Relaxed point defects in Cu2CdGeTe3Se (Cm)

Each is one defect in a periodic cell, named by the atoms that it adds and removes. Nearby atoms may have rearranged, and its site needn't be the most stable one. Unless it was free, the lattice is the bulk crystal's, which may come from another functional.

Cr in place of one Cu atom (Cd6CrCu11Ge6Se6Te18, charge +3, atomic moments summing to 3.3 μB), relaxed in r2SCAN+rVV10:
48
Lattice="-4.2197 -8.5692 5.8391 4.2197 -8.5692 -5.8391 8.6083 -4.2846 5.8458" pbc="T T T"
Se 4.137 -8.691 -4.481
Ge 2.172 -8.58 -3.004
Te 6.369 -10.845 -1.361
Te 2.115 -10.603 -1.352
Te 2.126 -6.549 -1.354
Cu 4.335 -14.875 0.042
Cu 4.238 -10.839 0.012
Cu 8.46 -10.601 0.039
Cu 4.253 -6.286 0.005
Cr 0.006 -15.154 0.051
Te 8.731 -12.868 1.216
Te 4.459 -8.56 1.206
Te 0.204 -4.302 1.218
Se 4.203 -12.852 1.284
Te 0.153 -12.757 1.253
Se -0.084 -8.564 1.301
Se 8.438 -8.567 1.286
Se 4.2 -4.283 1.302
Cd 2.192 -17.141 2.85
Ge 6.581 -17.096 2.805
Ge 2.31 -12.857 2.805
Cd 6.402 -12.835 2.81
Ge -1.999 -8.599 2.795
Cd 2.134 -8.576 2.801
Ge 6.534 -8.562 2.805
Cd 10.601 -8.582 2.831
Ge 2.285 -4.29 2.81
Te -1.963 -6.53 4.43
Te 6.361 -19.138 4.473
Te 6.427 -15.091 4.474
Te 2.174 -14.864 4.474
Te 2.186 -10.841 4.469
Te -2.065 -10.603 4.476
Te 6.482 -10.58 4.47
Te 6.46 -6.552 4.483
Te 2.219 -6.316 4.464
Cu 8.554 -14.816 5.808
Cu 0.051 -10.851 5.846
Cu 4.327 -10.584 5.816
Cu 8.606 -6.347 5.81
Cu 4.29 -15.114 5.852
Cu 8.591 -10.848 5.856
Cu 4.321 -6.568 5.851
Te 4.516 -12.841 7.059
Te 0.266 -8.591 7.065
Se 4.26 -8.587 7.123
Cd 2.188 -12.876 8.649
Cd 6.463 -8.527 8.616

Cr in place of one Cu atom (Cd6CrCu11Ge6Se6Te18, charge +1, atomic moments summing to 3.2 μB), relaxed in r2SCAN+rVV10:
48
Lattice="-4.2197 -8.5692 5.8391 4.2197 -8.5692 -5.8391 8.6083 -4.2846 5.8458" pbc="T T T"
Se 4.167 -8.686 -4.366
Ge 2.174 -8.588 -2.958
Te 2.12 -10.626 -1.354
Te 6.385 -10.857 -1.336
Te 2.13 -6.545 -1.344
Cu 4.289 -14.858 0.007
Cu 4.24 -10.831 0.023
Cu 8.496 -10.605 0.048
Cu 4.263 -6.299 0.016
Te 8.751 -12.863 1.233
Te 4.476 -8.564 1.22
Te 0.214 -4.276 1.197
Se 4.189 -12.854 1.285
Te 0.17 -12.833 1.264
Se -0.082 -8.585 1.272
Se 8.443 -8.57 1.294
Se 4.188 -4.28 1.288
Ge 6.547 -17.09 2.769
Ge 2.31 -12.863 2.835
Cd 6.397 -12.836 2.803
Ge -1.989 -8.588 2.784
Cd 2.128 -8.568 2.79
Ge 6.549 -8.559 2.829
Cd 10.619 -8.583 2.831
Ge 2.287 -4.277 2.817
Cd 2.235 -17.155 2.895
Te 6.358 -19.121 4.412
Te -2.008 -6.51 4.38
Te 6.451 -15.103 4.466
Te 2.186 -14.866 4.494
Te 2.18 -10.826 4.463
Te -2.078 -10.586 4.463
Te 6.466 -10.583 4.475
Te 6.464 -6.529 4.48
Te 2.199 -6.307 4.452
Cu 8.576 -14.877 5.834
Cu 0.044 -10.843 5.845
Cu 4.313 -10.593 5.842
Cu 4.317 -6.541 5.84
Cu 8.608 -6.286 5.835
Cr 8.565 -19.515 5.887
Cu 4.317 -15.125 5.854
Cu 8.588 -10.842 5.857
Te 0.243 -8.563 7.026
Te 4.529 -12.854 7.051
Se 4.231 -8.566 7.095
Cd 2.182 -12.871 8.619
Cd 6.449 -8.52 8.57

Cr in place of one Cu atom (Cd6CrCu11Ge6Se6Te18, charge -1, atomic moments summing to 3.2 μB), loosely relaxed in r2SCAN+rVV10:
48
Lattice="-4.2197 -8.5692 5.8391 4.2197 -8.5692 -5.8391 8.6083 -4.2846 5.8458" pbc="T T T"
Se 4.302 -8.701 -4.633
Ge 2.299 -8.621 -3.035
Te 6.36 -10.824 -1.355
Te 2.089 -10.636 -1.293
Te 2.112 -6.559 -1.343
Cr 0.01 -15.154 -0.002
Cu 4.292 -14.858 0.005
Cu 4.231 -10.871 0.042
Cu 8.475 -10.603 0.047
Cu 4.238 -6.308 0.024
Te 4.459 -8.585 1.222
Te 0.202 -4.298 1.211
Se 4.204 -12.876 1.329
Te 0.172 -12.811 1.314
Te 8.696 -12.849 1.26
Se -0.083 -8.578 1.265
Se 8.429 -8.568 1.297
Se 4.179 -4.276 1.285
Cd 2.152 -17.139 2.82
Ge 6.537 -17.104 2.794
Cd 6.407 -12.865 2.839
Ge -1.971 -8.567 2.808
Cd 2.108 -8.566 2.788
Ge 6.532 -8.559 2.832
Cd 10.623 -8.65 2.82
Ge 2.276 -4.263 2.819
Ge 2.298 -12.842 2.861
Te 6.359 -19.147 4.43
Te -2.035 -10.633 4.404
Te -1.991 -6.463 4.36
Te 2.202 -6.307 4.445
Te 6.426 -15.114 4.509
Te 2.168 -14.88 4.491
Te 2.213 -10.796 4.495
Te 6.47 -10.587 4.478
Te 6.459 -6.532 4.48
Cu 8.648 -6.4 5.749
Cu 0.057 -10.829 5.839
Cu 4.283 -15.099 5.889
Cu 8.547 -14.893 5.89
Cu 8.586 -10.842 5.868
Cu 4.345 -10.574 5.87
Cu 4.313 -6.509 5.85
Te 0.223 -8.554 7.038
Te 4.516 -12.835 7.09
Se 4.245 -8.542 7.112
Cd 2.154 -12.857 8.636
Cd 6.455 -8.457 8.594

Cr in place of one Cu atom (Cd6CrCu11Ge6Se6Te18, charge -3, atomic moments summing to 3.2 μB), relaxed in r2SCAN+rVV10:
48
Lattice="-4.2197 -8.5692 5.8391 4.2197 -8.5692 -5.8391 8.6083 -4.2846 5.8458" pbc="T T T"
Se 4.338 -8.722 -4.702
Ge 2.338 -8.622 -3.057
Te 6.353 -10.792 -1.38
Te 2.098 -6.553 -1.35
Te 2.08 -10.605 -1.268
Cu 4.36 -14.854 0.032
Cu 4.243 -10.845 0.038
Cu 8.455 -10.61 0.027
Cu -0.025 -6.587 0.033
Cu 4.225 -6.329 0.025
Te 4.417 -17.107 1.23
Te 0.03 -12.83 1.22
Te 4.418 -8.585 1.245
Te 0.163 -4.333 1.238
Se 4.191 -4.273 1.242
Se 4.268 -12.854 1.303
Te 8.697 -12.834 1.279
Se -0.061 -8.601 1.283
Se 8.459 -8.568 1.258
Cd 2.128 -17.099 2.816
Ge 6.556 -17.143 2.801
Cd 10.7 -17.039 2.849
Cd 6.397 -12.86 2.83
Ge 2.252 -12.788 2.813
Cd 2.106 -8.588 2.823
Ge 6.545 -8.582 2.82
Cd 10.595 -8.642 2.813
Ge -1.991 -8.537 2.819
Ge 2.289 -4.262 2.81
Te 6.347 -19.241 4.432
Te -2.012 -10.65 4.398
Te 2.231 -6.319 4.442
Te 6.414 -15.098 4.474
Te 2.14 -14.89 4.481
Te 6.457 -10.616 4.501
Te 6.471 -6.528 4.474
Te -1.978 -6.442 4.469
Te 2.245 -10.734 4.56
Cu 8.669 -6.461 5.732
Cr 8.59 -19.442 5.847
Cu 4.271 -15.109 5.831
Cu 8.518 -14.881 5.865
Cu 0.073 -10.797 5.852
Cu 4.368 -10.536 5.944
Cu 4.335 -6.486 5.861
Te 4.48 -12.853 7.064
Se 4.326 -8.497 7.153
Cd 2.139 -12.895 8.589

Cr in place of one Cu atom (Cd6CrCu11Ge6Se6Te18, charge -2, atomic moments summing to 2.5 μB), relaxed in r2SCAN+rVV10:
48
Lattice="-4.2197 -8.5692 5.8391 4.2197 -8.5692 -5.8391 8.6083 -4.2846 5.8458" pbc="T T T"
Se 4.302 -8.708 -4.684
Ge 2.327 -8.627 -3.046
Te 6.37 -10.806 -1.392
Te 2.094 -6.568 -1.354
Te 2.085 -10.607 -1.274
Cu 4.363 -14.84 0.022
Cu 4.255 -10.854 0.014
Cu 8.463 -10.612 0.036
Cu 4.205 -6.325 0.032
Te 4.439 -17.094 1.221
Te 4.445 -8.595 1.234
Te 0.181 -4.331 1.234
Te 0.079 -12.813 1.261
Se 4.262 -12.848 1.307
Te 8.714 -12.845 1.266
Se -0.077 -8.595 1.276
Se 8.436 -8.575 1.284
Se 4.162 -4.272 1.261
Cd 2.127 -17.097 2.802
Ge 6.548 -17.137 2.806
Cd 6.409 -12.869 2.83
Ge 2.279 -12.805 2.836
Cd 2.103 -8.598 2.803
Ge 6.536 -8.58 2.824
Cd 10.606 -8.638 2.825
Ge -1.995 -8.533 2.817
Ge 2.277 -4.264 2.813
Te 6.354 -19.218 4.431
Te -2.018 -10.632 4.403
Te 2.233 -6.312 4.424
Te 6.416 -15.117 4.487
Te 2.131 -14.893 4.493
Te 6.458 -10.596 4.491
Te 6.48 -6.541 4.465
Te -1.982 -6.446 4.461
Te 2.23 -10.754 4.556
Cu 8.668 -6.445 5.743
Cu 4.265 -15.128 5.838
Cu 4.338 -6.494 5.845
Cr 8.596 -19.422 5.86
Cu 8.526 -14.884 5.872
Cu 8.578 -10.867 5.874
Cu 0.06 -10.795 5.865
Cu 4.363 -10.539 5.931
Te 4.496 -12.858 7.045
Se 4.291 -8.5 7.148
Cd 2.149 -12.884 8.583
Cd 6.47 -8.476 8.672

Cr in place of one Cu atom (Cd6CrCu11Ge6Se6Te18, atomic moments summing to 3.9 μB), relaxed in r2SCAN+rVV10:
48
Lattice="-4.2197 -8.5692 5.8391 4.2197 -8.5692 -5.8391 8.6083 -4.2846 5.8458" pbc="T T T"
Se 4.133 -8.745 -4.457
Ge 2.198 -8.602 -2.986
Te 6.39 -10.836 -1.355
Te 2.132 -6.547 -1.374
Te 2.119 -10.621 -1.349
Cu 4.288 -14.858 0.014
Cu 4.253 -10.844 0.018
Cu 8.506 -10.607 0.037
Cu 4.258 -6.311 0.012
Cr -0.028 -15.186 0.089
Te 8.741 -12.871 1.231
Te 4.464 -8.575 1.218
Te 0.21 -4.318 1.215
Se 4.187 -12.853 1.3
Te 0.187 -12.771 1.281
Se -0.078 -8.568 1.285
Se 8.444 -8.571 1.287
Se 4.17 -4.288 1.274
Cd 2.155 -17.133 2.832
Ge 6.539 -17.107 2.805
Ge 2.295 -12.82 2.849
Cd 6.395 -12.85 2.807
Ge -1.981 -8.561 2.804
Cd 2.124 -8.563 2.8
Ge 6.544 -8.565 2.82
Ge 2.284 -4.276 2.821
Te 6.377 -19.163 4.409
Te -2.024 -6.503 4.406
Te 6.454 -15.102 4.484
Te 2.182 -14.86 4.475
Te 2.204 -10.798 4.496
Te -2.074 -10.582 4.46
Te 6.477 -10.586 4.47
Te 6.463 -6.539 4.462
Te 2.202 -6.302 4.46
Cu 8.586 -14.844 5.844
Cu 0.047 -10.837 5.844
Cu 4.324 -6.554 5.843
Cu 8.607 -6.385 5.812
Cu 4.307 -15.117 5.854
Cu 8.601 -10.848 5.851
Cu 4.341 -10.582 5.858
Te 0.237 -8.56 7.041
Te 4.534 -12.848 7.058
Se 4.233 -8.563 7.124
Cd 2.167 -12.87 8.602
Cd 6.457 -8.526 8.594
Cd 6.418 -17.137 8.651

Cr in place of one Cu atom (Cd6CrCu11Ge6Se6Te18, charge +2, atomic moments summing to 2.5 μB), relaxed in r2SCAN+rVV10:
48
Lattice="-4.2197 -8.5692 5.8391 4.2197 -8.5692 -5.8391 8.6083 -4.2846 5.8458" pbc="T T T"
Se 4.12 -8.682 -4.481
Ge 2.164 -8.574 -2.985
Te 6.382 -10.834 -1.363
Te 2.117 -10.605 -1.352
Te 2.129 -6.541 -1.352
Cu 4.327 -14.874 0.042
Cu 4.247 -10.841 0.01
Cu 8.479 -10.616 0.048
Cu 4.26 -6.299 0.014
Cr 0.016 -15.149 0.055
Te 8.731 -12.875 1.227
Te 4.461 -8.569 1.208
Te 0.211 -4.297 1.218
Se 4.201 -12.856 1.28
Te 0.158 -12.756 1.265
Se -0.088 -8.563 1.295
Se 8.426 -8.571 1.285
Se 4.196 -4.285 1.293
Cd 2.183 -17.138 2.835
Ge 6.582 -17.097 2.804
Ge 2.321 -12.854 2.82
Cd 6.397 -12.834 2.813
Ge -1.999 -8.6 2.792
Cd 2.13 -8.569 2.797
Ge 6.531 -8.566 2.816
Cd 10.594 -8.582 2.824
Ge 2.292 -4.28 2.819
Te -1.969 -6.527 4.411
Te 6.377 -19.145 4.473
Te 6.431 -15.096 4.475
Te 2.174 -14.869 4.47
Te 2.182 -10.833 4.464
Te -2.066 -10.6 4.47
Te 6.471 -10.583 4.473
Te 6.461 -6.548 4.477
Te 2.218 -6.311 4.459
Cu 8.559 -14.821 5.815
Cu 0.048 -10.85 5.848
Cu 4.317 -10.594 5.835
Cu 8.607 -6.344 5.81
Cu 4.293 -15.12 5.857
Cu 8.59 -10.843 5.856
Cu 4.324 -6.565 5.852
Te 4.518 -12.85 7.056
Te 0.266 -8.591 7.055
Se 4.254 -8.587 7.116
Cd 2.185 -12.881 8.634
Cd 6.462 -8.514 8.604
